Relaxed structures from a DFT study of an O vacancy near the interface of amorphous Al2O3 on amorphous In3GaZn2O8

They can include metastable forms and reference structures, such as a clean host or a free molecule. Learned potentials proposed many of the starting structures, and made any amorphous part.

A reaction's end (Al52Ga10HIn30O157Zn20, charge +1), relaxed in r2SCAN:
270
Lattice="11 0 0 0 11 0 0 0 26.1985" pbc="T T T"
O 7.547 9.479 0.233
O 0.34 10.057 0.21
In 8.22 3.536 0.423
O 5.51 7.17 0.546
In 2.559 3.746 0.643
Zn 6.954 0.248 0.809
Zn 3.616 0.341 0.776
O 9.217 5.204 0.989
Ga 5.722 5.289 1.034
O 5.99 3.211 1.147
In 3.463 7.465 1.091
O 1.326 7.722 1.135
In 9.394 9.103 1.09
O 3.852 5.225 1.406
In 0.097 6.021 1.437
Zn 0.045 2.428 1.641
O 9.178 2.247 1.708
O 3.277 9.674 1.731
O 3.296 2.04 1.903
Zn 1.344 9.715 1.965
O 1.036 3.99 2.266
O 5.856 0.123 2.411
O 9.462 7.488 2.408
O 0.866 0.794 2.559
O 8.857 10.525 2.567
O 6.527 5.671 2.725
Zn 8.461 5.735 2.717
In 5.34 2.127 2.789
O 3.934 7.265 3.154
Zn 4.126 5.194 3.416
Ga 10.329 0.093 3.513
Ga 2.346 1.544 3.47
Zn 8.872 2.73 3.542
O 0.578 6.515 3.616
O 0.25 9.441 3.631
In 4.28 9.454 3.573
O 7.164 1.969 3.94
O 9.442 4.512 4.007
Ga 10.199 7.735 4.129
O 4.721 3.532 4.189
O 6.158 8.926 4.188
In 7.265 10.706 4.151
O 3.557 0.375 4.267
In 0.652 4.438 4.321
Zn 2.319 7.124 4.299
O 10.046 1.504 4.607
In 6.42 6.895 4.577
O 2.661 5.29 4.823
O 1.772 2.582 4.882
O 8.545 7.135 5.011
O 2.95 8.721 5.224
Zn 1.183 9.493 5.382
In 6.311 2.883 5.627
O 8.845 10.165 5.572
O 6.851 5.002 5.674
O 10.85 8.102 5.905
Zn 4.309 0.505 6.047
O 6.341 0.491 5.984
In 8.959 4.996 6.063
In 3.136 3.902 6.206
O 0.11 4.849 6.308
O 5.157 6.937 6.27
In 9.159 1.045 6.478
Zn 1.176 1.595 6.52
O 4.51 2.382 6.606
O 8.13 2.956 6.745
In 8.878 8.415 6.855
O 1.183 10.663 6.866
Zn 0.388 6.571 7.075
In 3.885 8.257 7.134
Zn 5.864 5.484 7.317
O 10.614 1.989 7.518
O 4.295 10.303 7.614
O 2.118 2.844 7.738
O 9.362 6.43 7.659
O 1.785 7.762 7.877
O 7.164 8.74 7.999
In 6.428 10.758 8.003
O 4.168 4.723 8.073
Ga 0.929 9.473 8.218
O 8.356 0.554 8.387
In 3.994 2.545 8.697
O 10.172 9.156 8.794
O 5.944 1.712 8.909
In 7.779 2.775 8.85
O 6.825 4.825 8.915
In 0.373 3.026 9.1
O 4.368 8.029 9.249
Zn 8.633 5.602 9.254
O 9.437 3.855 9.719
Zn 2.273 7.506 9.826
O 1.806 9.655 9.844
In 6.555 8.162 9.926
In 3.941 10.113 9.866
O 3.248 1.084 9.999
In 4.811 5.211 10.048
In 9.266 0.075 10.177
O 6.062 10.209 10.211
Ga 10.15 8.051 10.341
O 10.843 1.356 10.398
O 1.814 3.746 10.401
O 8.497 7.198 10.422
O 0.522 6.906 10.63
Zn 1.485 0.442 10.658
O 4.623 3.254 10.717
Zn 5.949 1.638 10.911
O 7.948 1.675 10.881
O 3.193 6.311 11.068
O 6.009 6.484 11.169
O 9.853 9.514 11.525
Ga 2.991 2.756 11.559
In 9.231 2.954 11.857
In 1.41 5.311 11.853
O 3.719 9.528 12.009
Zn 7.868 6.385 12.155
O 2.103 1.29 12.318
In 4.473 7.473 12.306
O 10.82 4.019 12.464
O 5.3 1.219 12.672
O 7.982 4.542 12.671
O 6.245 8.561 12.674
Zn 5.524 10.337 12.73
O 2.885 4.086 12.845
O 10.005 1.403 13.301
Ga 9.923 8.956 13.3
O 8.703 7.559 13.512
Ga 0.823 1.444 13.58
In 2.46 9.484 13.66
O 0.625 8.39 13.758
O 0.903 5.667 14.042
O 3.399 7.565 14.03
Ga 5.88 1.997 14.2
Al 10.963 4.22 14.189
O 5.634 3.853 14.258
Al 7.432 4.186 14.297
Zn 3.809 4.464 14.381
O 7.684 2.405 14.483
In 7.13 8.526 14.57
O 1.301 10.965 14.581
O 0.957 2.875 14.727
O 6.327 10.468 14.659
O 9.401 9.92 14.821
Al 0.748 7.094 14.967
In 9.142 1.068 15.208
O 9.541 4.425 15.244
O 7.293 5.663 15.382
O 3.035 9.399 15.784
O 5.245 1.564 15.942
O 4.046 5.776 15.905
O 10.204 7.257 15.884
Al 3.625 7.644 15.867
O 5.614 7.693 15.943
Al 8.972 5.97 16.004
O 1.913 6.88 16.247
Al 6.13 0.049 16.285
O 3.029 3.526 16.28
Al 9.748 8.963 16.313
Al 1.78 10.549 16.265
Al 5.764 5.875 16.402
Al 1.249 2.621 16.467
O 8.063 8.466 16.612
O 10.422 2.02 16.694
Al 2.393 5.191 16.706
O 7.819 0.373 16.786
O 2.127 1.153 16.876
Al 4.57 2.89 16.941
O 0.262 9.747 16.958
O 0.693 4.273 17.074
O 5.738 4.209 17.227
Al 9.787 3.604 17.28
O 5.459 9.856 17.407
Al 6.527 8.299 17.489
O 8.891 5.196 17.606
O 8.036 2.892 17.749
O 3.82 7.765 17.877
O 6.6 6.452 17.975
Al 7.269 4.452 18.11
Al 7.88 1.252 18.309
Al 4.021 9.427 18.331
O 2.519 10.315 18.328
O 4.264 2.082 18.468
O 2.557 5.289 18.466
Al 2.658 1.2 18.683
Al 0.798 9.606 18.69
O 1.43 2.497 18.887
Al 2.685 6.956 18.961
O 10.196 3.491 19.13
Al 1.092 4.349 19.064
O 6.468 0.59 19.162
O 1.303 8.002 19.184
O 6.88 8.606 19.242
O 10.069 9.034 19.242
O 9.197 0.956 19.439
O 0.037 5.75 19.434
Al 10.832 1.867 19.555
O 0.467 0.089 19.695
Al 7.21 6.844 19.682
O 7.472 4.73 19.864
Al 9.42 5.025 19.91
Al 10.627 7.417 19.904
Al 5.1 1.553 19.995
O 8.904 6.791 20.057
O 4.512 9.374 20.125
Al 9.621 10.417 20.185
Al 6.333 10.014 20.256
O 3.396 0.864 20.389
O 3.419 6.806 20.562
O 1.81 4.337 20.907
O 5.925 6.424 20.852
O 5.912 2.854 20.973
H 8.012 10.203 21.023
O 0.38 1.922 21.304
Al 6.133 4.661 21.297
Al 4.825 7.787 21.271
O 5.656 0.373 21.388
Al 3.704 10.43 21.492
Al 0.806 0.206 21.57
O 9.838 4.635 21.604
Al 2.93 5.512 21.646
O 0.103 7.448 21.622
O 1.96 9.857 21.55
O 6.269 8.835 21.83
O 10.208 10.455 21.838
Al 1.332 3.123 22.088
O 4.344 4.575 22.197
Al 6.523 1.726 22.307
Al 1.637 8.184 22.38
Al 0.09 5.77 22.505
O 3.643 8.423 22.524
O 8.176 2.32 22.697
Al 7.535 9.595 22.7
O 7.162 4.872 22.813
O 1.882 6.362 22.793
O 2.717 2.417 22.991
Al 8.816 4.147 22.973
O 0.632 4.089 23.343
O 3.954 10.96 23.266
O 7.038 0.1 23.535
O 0.963 0.426 23.455
Al 4.112 3.387 23.493
O 8.918 8.884 23.501
Al 10.369 9.994 23.52
O 5.556 2.368 23.679
O 9.766 5.877 23.739
Al 2.611 0.873 23.88
O 4.981 6.522 23.931
O 0.691 8.815 23.86
Al 6.484 5.775 24.202
Al 4.112 7.975 24.17
Al 8.576 1.582 24.287
Al 5.395 10.867 24.322
Al 9.195 7.347 24.442
O 9.8 0.337 24.632
O 9.337 3.373 24.606
O 5.394 9.14 24.744
O 7.499 7.101 24.846
Al 0.063 3.863 24.978
O 3.974 3.392 25.276
O 2.793 8.084 25.313
Al 0.515 0.611 25.407
O 6.51 4.607 25.536
O 2.334 0.608 25.556
O 7.438 1.811 25.641
Al 5.663 2.614 25.587
Al 0.99 8.405 25.623
O 5.171 0.783 25.824
O 10.226 7.771 25.793
Al 6.511 8.235 25.805
O 0.458 2.344 25.871
O 1.004 4.974 25.97

A reaction's end (Al52Ga10HIn30O157Zn20, charge +1), relaxed in r2SCAN:
270
Lattice="11 0 0 0 11 0 0 0 26.1985" pbc="T T T"
O 7.552 9.508 0.243
O 0.345 10.084 0.203
In 8.226 3.564 0.408
O 5.511 7.182 0.511
In 2.55 3.769 0.64
Zn 6.953 0.276 0.804
Zn 3.622 0.365 0.766
O 9.214 5.226 0.994
Ga 5.724 5.313 1.025
O 5.998 3.248 1.139
In 3.471 7.488 1.08
O 1.336 7.752 1.131
In 9.402 9.127 1.084
O 3.853 5.246 1.402
In 0.091 6.058 1.423
Zn 0.039 2.457 1.642
O 9.173 2.269 1.702
O 3.284 9.698 1.723
O 3.302 2.062 1.903
Zn 1.35 9.735 1.958
O 1.036 4.014 2.26
O 5.858 0.15 2.411
O 9.463 7.513 2.409
O 0.866 0.818 2.551
O 8.864 10.542 2.57
O 6.523 5.699 2.721
Zn 8.459 5.756 2.718
In 5.35 2.156 2.779
O 3.933 7.285 3.146
Zn 4.125 5.207 3.409
Ga 10.337 0.112 3.508
Ga 2.349 1.56 3.465
Zn 8.872 2.743 3.538
O 0.576 6.535 3.613
O 0.259 9.46 3.631
In 4.277 9.468 3.571
O 7.165 1.984 3.945
O 9.44 4.526 4.004
Ga 10.199 7.755 4.129
In 7.264 10.718 4.145
O 4.721 3.547 4.19
O 6.156 8.94 4.182
O 3.538 0.376 4.273
In 0.651 4.457 4.314
Zn 2.32 7.137 4.291
O 10.044 1.516 4.61
In 6.418 6.909 4.577
O 2.663 5.304 4.821
O 1.769 2.595 4.877
O 8.543 7.145 5.012
O 2.957 8.723 5.231
Zn 1.192 9.502 5.379
In 6.308 2.889 5.633
O 8.835 10.169 5.577
O 6.848 5.008 5.675
O 10.847 8.116 5.908
Zn 4.303 0.507 6.047
O 6.334 0.494 5.986
In 8.956 5.005 6.058
In 3.134 3.907 6.2
O 0.107 4.853 6.304
O 5.173 6.956 6.285
In 9.149 1.05 6.474
Zn 1.173 1.598 6.509
O 4.504 2.385 6.606
O 8.131 2.963 6.751
In 8.869 8.421 6.859
O 1.201 10.665 6.868
Zn 0.385 6.578 7.067
In 3.882 8.26 7.144
Zn 5.863 5.487 7.32
O 10.616 1.954 7.532
O 4.287 10.31 7.624
O 2.112 2.849 7.732
O 9.359 6.436 7.658
O 1.782 7.762 7.881
O 7.169 8.75 8.034
In 6.417 10.759 8.008
O 4.167 4.724 8.073
Ga 0.926 9.474 8.214
O 8.345 0.557 8.385
In 3.985 2.542 8.697
O 10.168 9.156 8.794
O 5.936 1.712 8.914
In 7.774 2.77 8.856
O 6.823 4.818 8.918
In 0.369 3.015 9.097
Zn 8.632 5.593 9.245
O 4.36 8.035 9.265
O 9.438 3.848 9.72
Zn 2.271 7.491 9.829
O 1.79 9.658 9.847
In 3.921 10.12 9.869
O 3.216 1.097 10.019
In 6.55 8.171 9.963
In 4.815 5.195 10.05
In 9.258 0.055 10.162
O 6.038 10.222 10.227
Ga 10.15 8.031 10.331
O 10.815 1.36 10.426
O 1.804 3.712 10.41
O 8.495 7.18 10.425
O 0.523 6.889 10.633
Zn 1.45 0.425 10.684
O 4.621 3.24 10.718
Zn 5.956 1.653 10.926
O 7.948 1.657 10.89
O 3.19 6.284 11.063
O 6.009 6.463 11.183
O 9.848 9.495 11.515
Ga 2.987 2.701 11.553
In 9.27 2.908 11.856
In 1.417 5.278 11.861
O 3.702 9.508 12.004
Zn 7.877 6.32 12.137
O 2.092 1.241 12.346
In 4.465 7.456 12.3
O 10.817 4.012 12.497
O 6.241 8.576 12.627
O 5.282 1.21 12.681
O 7.974 4.484 12.67
Zn 5.508 10.336 12.681
O 2.877 4.029 12.842
O 10.026 1.393 13.342
Ga 9.924 8.915 13.278
O 8.693 7.519 13.492
Ga 0.847 1.406 13.642
O 0.62 8.352 13.747
In 2.451 9.467 13.659
O 3.376 7.525 14.008
O 0.947 5.621 14.065
Ga 5.867 1.927 14.24
Al 10.997 4.178 14.225
O 5.6 3.788 14.27
Al 7.382 4.125 14.274
Zn 3.768 4.381 14.401
O 7.67 2.361 14.517
In 7.143 8.541 14.511
O 1.293 10.912 14.626
O 6.332 10.468 14.666
O 0.985 2.837 14.781
O 9.374 9.879 14.792
Al 0.759 7.062 14.961
In 9.162 1.05 15.237
O 9.581 4.383 15.29
O 7.284 5.585 15.376
O 3.071 9.371 15.749
Al 3.623 7.614 15.84
O 4.03 5.739 15.895
O 10.203 7.214 15.859
O 5.62 7.636 15.853
O 5.248 1.514 15.996
Al 8.96 5.934 15.985
Al 6.168 0.017 16.312
O 3.022 3.499 16.326
O 1.917 6.885 16.251
Al 9.758 8.926 16.27
Al 1.813 10.489 16.313
Al 5.744 5.801 16.373
Al 1.265 2.603 16.55
O 8.079 8.399 16.603
O 10.432 2.004 16.733
Al 2.384 5.186 16.715
O 7.863 0.303 16.812
O 2.092 1.103 16.924
Al 4.53 2.817 17.003
O 0.235 9.708 16.974
O 0.686 4.302 17.062
Al 9.807 3.613 17.246
O 5.719 4.15 17.244
Al 6.498 8.219 17.371
O 5.526 9.777 17.408
O 8.834 5.17 17.596
O 8.06 2.817 17.735
O 3.849 7.743 17.869
O 6.512 6.469 17.953
Al 7.268 4.323 18.087
Al 7.937 1.192 18.336
Al 4.076 9.399 18.337
O 2.562 10.216 18.265
O 4.194 2.007 18.515
O 2.553 5.325 18.472
Al 0.743 9.65 18.722
Al 2.521 1.098 18.771
O 1.441 2.581 18.831
Al 2.665 6.996 18.957
O 10.174 3.498 19.114
Al 1.102 4.381 19.065
H 8.064 8.688 19.115
O 6.476 0.592 19.164
O 1.248 8.02 19.17
O 7.087 8.594 19.187
O 0.031 5.771 19.43
O 10.029 9.148 19.386
O 9.269 0.898 19.46
Al 10.847 1.873 19.517
O 0.775 0.252 19.557
Al 7.184 6.631 19.642
O 7.44 4.729 19.824
Al 9.442 5.02 19.883
Al 10.612 7.447 19.911
Al 5.058 1.524 20.016
O 8.881 6.793 19.97
O 4.637 9.347 20.098
Al 6.432 10.084 20.357
Al 9.221 10.379 20.422
O 3.37 0.797 20.451
O 3.405 6.857 20.571
O 5.902 6.407 20.828
O 1.799 4.371 20.912
O 5.887 2.856 20.97
O 0.393 1.951 21.27
Al 6.068 4.644 21.332
Al 4.863 7.792 21.305
O 5.649 0.394 21.415
Al 0.864 0.23 21.46
O 1.941 9.811 21.503
Al 3.707 10.351 21.537
O 9.809 4.667 21.593
Al 2.917 5.548 21.64
O 0.067 7.443 21.628
O 10.282 10.512 21.799
O 6.307 8.828 21.851
Al 1.324 3.142 22.083
O 4.324 4.593 22.197
Al 6.524 1.738 22.313
Al 1.597 8.195 22.368
Al 0.074 5.783 22.505
O 3.68 8.509 22.505
Al 7.635 9.672 22.595
O 8.171 2.357 22.69
O 7.144 4.897 22.8
O 1.881 6.399 22.792
O 2.708 2.446 22.996
Al 8.8 4.169 22.971
O 0.617 4.116 23.331
O 3.961 10.977 23.284
O 0.987 0.426 23.418
O 7.061 0.14 23.545
Al 4.1 3.405 23.5
O 8.972 8.956 23.506
Al 10.436 10.071 23.492
O 5.556 2.404 23.676
O 9.755 5.911 23.735
O 5.004 6.594 23.833
Al 2.613 0.891 23.87
O 0.706 8.834 23.855
Al 6.489 5.827 24.187
Al 4.123 8.03 24.16
Al 8.556 1.585 24.273
Al 5.416 10.89 24.323
Al 9.21 7.408 24.42
O 9.828 0.393 24.62
O 9.33 3.405 24.603
O 7.512 7.146 24.828
O 5.381 9.178 24.778
Al 0.054 3.897 24.973
O 3.971 3.424 25.278
O 2.799 8.093 25.3
Al 0.52 0.65 25.415
O 6.499 4.649 25.517
O 2.333 0.646 25.552
O 7.438 1.843 25.639
Al 5.665 2.646 25.581
Al 0.997 8.427 25.614
O 5.177 0.817 25.822
O 10.238 7.784 25.796
Al 6.523 8.269 25.796
O 0.468 2.385 25.872
O 1.001 5.009 25.961

A reaction's end (Al52Ga10HIn30O157Zn20, charge +1), relaxed in r2SCAN:
270
Lattice="11 0 0 0 11 0 0 0 26.1985" pbc="T T T"
O 0.319 10.072 0.215
O 7.552 9.49 0.266
In 8.234 3.54 0.41
O 5.476 7.216 0.512
In 2.543 3.767 0.646
Zn 6.942 0.256 0.845
Zn 3.548 0.368 0.772
O 9.19 5.226 0.975
Ga 5.708 5.304 1.046
In 3.457 7.506 1.082
O 1.353 7.729 1.081
In 9.41 9.125 1.111
O 5.983 3.244 1.193
O 3.841 5.254 1.39
In 0.078 6.054 1.406
Zn 0.036 2.42 1.641
O 9.165 2.253 1.709
O 3.266 9.702 1.741
O 3.281 2.064 1.902
Zn 1.338 9.75 1.968
O 1.022 3.992 2.256
O 5.856 0.125 2.444
O 9.462 7.497 2.409
O 0.861 0.798 2.573
O 8.854 10.543 2.576
O 6.522 5.728 2.707
Zn 8.457 5.742 2.72
In 5.32 2.126 2.819
O 3.931 7.29 3.14
Zn 4.12 5.223 3.415
Ga 10.32 0.095 3.543
Ga 2.337 1.565 3.476
Zn 8.864 2.744 3.542
O 0.588 6.532 3.584
O 0.249 9.444 3.625
In 4.287 9.48 3.576
O 7.157 1.986 3.948
O 9.439 4.528 4.001
Ga 10.204 7.736 4.128
O 4.721 3.567 4.19
O 6.159 8.938 4.199
In 7.268 10.717 4.17
O 3.579 0.416 4.259
In 0.655 4.458 4.307
Zn 2.322 7.146 4.294
O 10.045 1.528 4.607
In 6.428 6.913 4.591
O 2.659 5.312 4.821
O 1.771 2.604 4.881
O 8.551 7.15 5.012
O 2.956 8.746 5.216
Zn 1.184 9.5 5.384
In 6.315 2.905 5.635
O 8.875 10.18 5.559
O 6.86 5.021 5.673
O 10.861 8.103 5.896
O 6.349 0.497 5.992
Zn 4.316 0.521 6.053
In 8.968 5.002 6.067
In 3.139 3.925 6.21
O 0.118 4.867 6.291
O 5.143 6.938 6.265
In 9.168 1.06 6.482
Zn 1.181 1.611 6.519
O 4.514 2.4 6.601
O 8.134 2.97 6.744
In 8.894 8.426 6.861
O 1.173 10.676 6.862
Zn 0.399 6.579 7.078
In 3.891 8.273 7.135
Zn 5.867 5.497 7.321
O 10.619 2.019 7.509
O 4.294 10.317 7.611
O 2.127 2.851 7.733
O 9.375 6.437 7.657
O 1.796 7.774 7.867
O 7.169 8.74 7.993
In 6.432 10.761 8.009
O 4.175 4.731 8.074
Ga 0.94 9.485 8.219
O 8.366 0.551 8.379
In 3.998 2.551 8.701
O 10.182 9.155 8.785
O 5.949 1.716 8.906
In 7.782 2.776 8.852
O 6.834 4.829 8.907
In 0.384 3.025 9.108
O 4.373 8.044 9.249
Zn 8.644 5.6 9.251
O 9.444 3.851 9.706
Zn 2.292 7.508 9.819
O 1.815 9.657 9.843
In 6.568 8.169 9.934
In 3.951 10.118 9.88
O 3.252 1.087 10.004
In 4.83 5.201 10.054
In 9.27 0.064 10.172
O 6.074 10.217 10.197
Ga 10.166 8.044 10.335
O 10.849 1.345 10.383
O 1.848 3.735 10.389
O 8.51 7.197 10.413
O 0.54 6.898 10.607
Zn 1.488 0.436 10.668
O 4.64 3.246 10.718
Zn 5.96 1.632 10.919
O 7.955 1.659 10.87
O 3.21 6.308 11.059
O 6.022 6.486 11.161
O 9.866 9.506 11.517
Ga 3.008 2.738 11.564
In 9.241 2.934 11.845
In 1.436 5.303 11.839
O 3.726 9.529 12.017
Zn 7.882 6.362 12.14
O 2.105 1.279 12.324
In 4.486 7.473 12.303
O 10.848 3.994 12.413
O 7.967 4.51 12.613
O 5.304 1.226 12.684
O 6.254 8.568 12.655
O 2.903 4.071 12.846
Zn 5.523 10.341 12.768
O 10.012 1.383 13.293
Ga 9.925 8.945 13.294
O 8.705 7.546 13.494
Ga 0.829 1.425 13.593
O 0.63 8.38 13.749
In 2.465 9.471 13.669
O 0.903 5.658 14.007
O 3.406 7.536 14.022
Al 10.956 4.213 14.138
Ga 5.879 2.032 14.208
O 5.676 3.879 14.253
Al 7.52 4.186 14.287
Zn 3.844 4.47 14.366
O 7.691 2.387 14.475
In 7.126 8.488 14.565
O 1.323 10.959 14.603
O 0.939 2.876 14.72
O 6.33 10.431 14.661
O 9.41 9.903 14.818
Al 0.754 7.075 14.951
O 9.464 4.46 15.063
In 9.135 1.048 15.202
O 7.284 5.67 15.366
O 3.043 9.371 15.768
O 5.233 1.548 15.939
O 4.042 5.744 15.908
O 10.209 7.23 15.865
Al 3.629 7.616 15.865
O 5.612 7.659 15.941
Al 8.973 5.945 15.964
O 1.913 6.853 16.234
Al 6.128 0.033 16.277
O 3.006 3.494 16.298
Al 9.76 8.936 16.302
Al 1.794 10.518 16.296
Al 5.763 5.83 16.389
Al 1.23 2.615 16.459
O 8.073 8.44 16.61
O 10.396 2.026 16.679
Al 2.387 5.168 16.711
O 7.813 0.359 16.782
O 2.041 1.132 16.936
Al 4.533 2.839 16.978
O 0.266 9.706 16.968
O 0.665 4.258 17.084
O 5.72 4.161 17.235
Al 9.777 3.55 17.372
O 5.481 9.827 17.394
O 8.89 5.139 17.548
Al 6.533 8.265 17.476
O 8.027 2.858 17.794
O 3.837 7.732 17.884
O 6.612 6.398 17.964
Al 7.258 4.427 18.105
Al 7.883 1.209 18.321
Al 4.062 9.395 18.335
O 2.555 10.25 18.282
O 4.205 2.01 18.492
O 2.555 5.28 18.471
Al 0.81 9.6 18.709
Al 2.558 1.127 18.756
O 1.436 2.536 18.945
Al 2.702 6.941 18.98
Al 1.109 4.343 19.084
O 6.463 0.575 19.178
O 10.168 3.459 19.177
O 1.311 7.979 19.205
O 6.858 8.556 19.233
O 10.111 9.049 19.284
O 9.257 0.88 19.39
O 0.032 5.721 19.448
O 0.671 0.161 19.638
Al 10.845 1.836 19.568
Al 7.211 6.813 19.667
O 7.48 4.702 19.868
Al 9.419 5.003 19.939
Al 10.634 7.398 19.898
Al 5.063 1.491 20.001
O 8.908 6.771 20.02
O 4.535 9.341 20.127
Al 9.408 10.325 20.217
Al 6.384 9.978 20.303
O 3.38 0.789 20.44
O 3.434 6.775 20.587
O 5.931 6.388 20.846
H 7.951 10.207 20.875
O 5.875 2.833 20.977
O 1.806 4.352 20.954
Al 4.856 7.77 21.246
O 0.335 1.905 21.33
Al 6.136 4.635 21.291
O 5.666 0.339 21.418
Al 0.773 0.175 21.526
Al 3.671 10.326 21.521
O 9.82 4.633 21.635
O 0.066 7.405 21.632
O 1.905 9.805 21.568
Al 2.938 5.51 21.702
O 6.318 8.803 21.834
O 10.182 10.418 21.787
Al 1.304 3.106 22.09
Al 6.54 1.696 22.251
O 4.345 4.55 22.267
Al 1.559 8.173 22.384
Al 0.084 5.749 22.524
O 3.692 8.49 22.471
O 8.146 2.341 22.691
O 7.136 4.857 22.83
O 1.884 6.393 22.827
O 2.68 2.378 22.994
Al 8.793 4.132 22.99
Al 7.155 9.374 23.23
O 3.906 10.92 23.304
O 0.9 0.394 23.445
O 0.632 4.085 23.354
Al 4.092 3.302 23.493
Al 10.264 9.987 23.483
O 7.086 0.154 23.568
O 8.82 8.879 23.592
O 5.486 2.167 23.685
O 9.774 5.866 23.775
Al 2.54 0.827 23.86
O 5.005 6.627 23.892
O 0.605 8.801 23.858
Al 4.163 8.097 24.117
Al 6.45 5.779 24.198
Al 5.384 0.169 24.267
Al 8.485 1.521 24.263
Al 9.211 7.333 24.481
O 5.677 9.22 24.52
O 9.749 0.327 24.629
O 9.306 3.37 24.61
O 7.497 7.083 24.87
Al 0.033 3.863 24.978
O 3.977 3.381 25.272
O 2.863 8.259 25.283
Al 0.458 0.615 25.381
O 2.283 0.621 25.545
O 6.45 4.604 25.529
Al 0.996 8.454 25.607
O 7.395 1.835 25.652
Al 5.644 2.649 25.668
O 10.233 7.76 25.836
Al 6.543 8.241 25.836
O 5.147 0.799 25.898
O 0.414 2.342 25.868
O 0.989 4.974 25.964
